Relaxed point defects in CoAs2O6 (P-31m)

Each is one defect in a periodic cell, named by the atoms that it adds and removes. Nearby atoms may have rearranged, and its site needn't be the most stable one. Unless it was free, the lattice is the bulk crystal's, which may come from another functional.

One O vacancy (As28Co14O83), relaxed in r2SCANh:
125
Lattice="-4.7664 0 8.9513 -7.1496 -4.1279 -8.9513 9.5329 -8.2557 0" pbc="T T T"
O 1.516 -10.917 -7.74
O -0.871 -9.751 -7.73
O -3.04 -8.243 -7.731
As -0.009 -11.005 -6.728
As -2.386 -6.864 -6.729
As -4.737 -5.39 -6.703
O -3.911 -6.724 -5.753
O 3.234 -10.934 -5.726
O 0.876 -9.764 -5.741
O -1.743 -8.25 -5.726
O -6.295 -5.576 -5.722
O -1.493 -5.638 -5.718
O -4.003 -4.127 -5.557
Co -0.007 -8.258 -4.496
Co -4.775 -8.23 -4.508
Co -7.176 -4.126 -4.471
Co -2.349 -4.131 -4.461
O 3.875 -9.764 -3.254
O -3.053 -8.253 -3.253
O 1.711 -8.26 -3.251
O -3.27 -2.623 -3.251
O 1.491 -10.894 -3.229
O -0.888 -9.762 -3.24
O -0.877 -6.758 -3.242
O -5.651 -6.749 -3.25
O -8.038 -5.609 -3.225
O -3.258 -5.637 -3.237
O 1.499 -5.625 -3.249
O -5.442 -4.131 -3.233
O -0.664 -4.127 -3.24
As -2.414 -9.629 -2.256
As 2.366 -6.879 -2.252
As -2.418 -1.377 -2.266
As -0.026 -11.006 -2.232
As 2.364 -9.632 -2.246
As -7.166 -6.872 -2.243
As -2.395 -6.882 -2.242
As -4.776 -5.506 -2.244
As -0.011 -5.506 -2.239
As -4.787 -2.755 -2.248
As -0.025 -2.749 -2.241
O -3.932 -9.757 -1.26
O 5.607 -9.75 -1.254
O 3.019 -8.256 -1.253
O 7.743 -8.247 -1.268
O 5.606 -6.749 -1.265
O 3.228 -5.623 -1.252
O -1.562 -10.894 -1.244
O 0.842 -9.754 -1.239
O -1.75 -8.265 -1.248
O -3.916 -6.763 -1.241
O 0.853 -6.758 -1.244
O -6.294 -5.629 -1.24
O -1.528 -5.628 -1.24
O -8.941 -4.123 -1.192
O -4.124 -4.127 -1.245
O 0.635 -4.12 -1.242
O -6.302 -2.627 -1.243
O -1.543 -2.618 -1.248
Co -4.774 -8.256 -0.008
Co -0.01 -8.273 0.004
Co 4.752 -8.254 -0.012
Co -7.124 -4.127 -0.011
Co -2.389 -4.125 -0.005
Co 2.372 -4.106 0.004
O -0.864 -9.832 1.204
O 3.906 -9.752 1.225
O -3.017 -8.277 1.217
O 1.724 -8.261 1.219
O 6.484 -8.252 1.224
O -5.622 -6.762 1.226
O -0.859 -6.754 1.219
O 3.894 -6.752 1.221
O -7.974 -5.584 1.22
O -3.239 -5.639 1.225
O 1.516 -5.618 1.219
O -5.396 -4.131 1.229
O -0.644 -4.103 1.22
O -7.977 -2.667 1.216
O -3.242 -2.623 1.226
O 1.521 -2.553 1.208
O -0.86 -1.456 1.215
As 0.028 -11.12 2.245
As -2.359 -9.667 2.208
As 2.377 -9.644 2.219
As -2.371 -6.898 2.219
As 2.375 -6.881 2.22
As -4.753 -5.511 2.229
As 0 -5.484 2.219
As 4.756 -5.495 2.222
As -4.762 -2.751 2.229
As 0.025 -2.714 2.212
As -2.384 -1.367 2.226
O 0.851 -9.784 3.194
O -1.709 -8.281 3.21
O 3.021 -8.258 3.221
O 7.782 -8.248 3.232
O -3.884 -6.772 3.225
O 0.861 -6.746 3.219
O 5.624 -6.747 3.225
O -1.513 -5.627 3.219
O 3.241 -5.623 3.221
O -4.1 -4.13 3.23
O 0.665 -4.101 3.212
O -6.269 -2.621 3.231
O -1.502 -2.609 3.215
O -3.896 -1.5 3.23
Co -0.012 -8.271 4.442
Co 4.753 -8.256 4.451
Co -2.388 -4.121 4.455
O 1.701 -8.253 5.681
O 6.479 -8.254 5.718
O -0.889 -6.752 5.692
O 3.875 -6.757 5.692
O 1.488 -5.613 5.683
O -0.678 -4.112 5.698
O -3.269 -2.617 5.72
O -5.653 -1.493 5.705
As 2.344 -6.866 6.672
As -0.03 -5.495 6.693
As -2.407 -1.37 6.723
O 0.63 -4.125 7.697
O -1.538 -2.621 7.716
O -3.94 -1.484 7.717
Co 4.635 -8.25 8.829
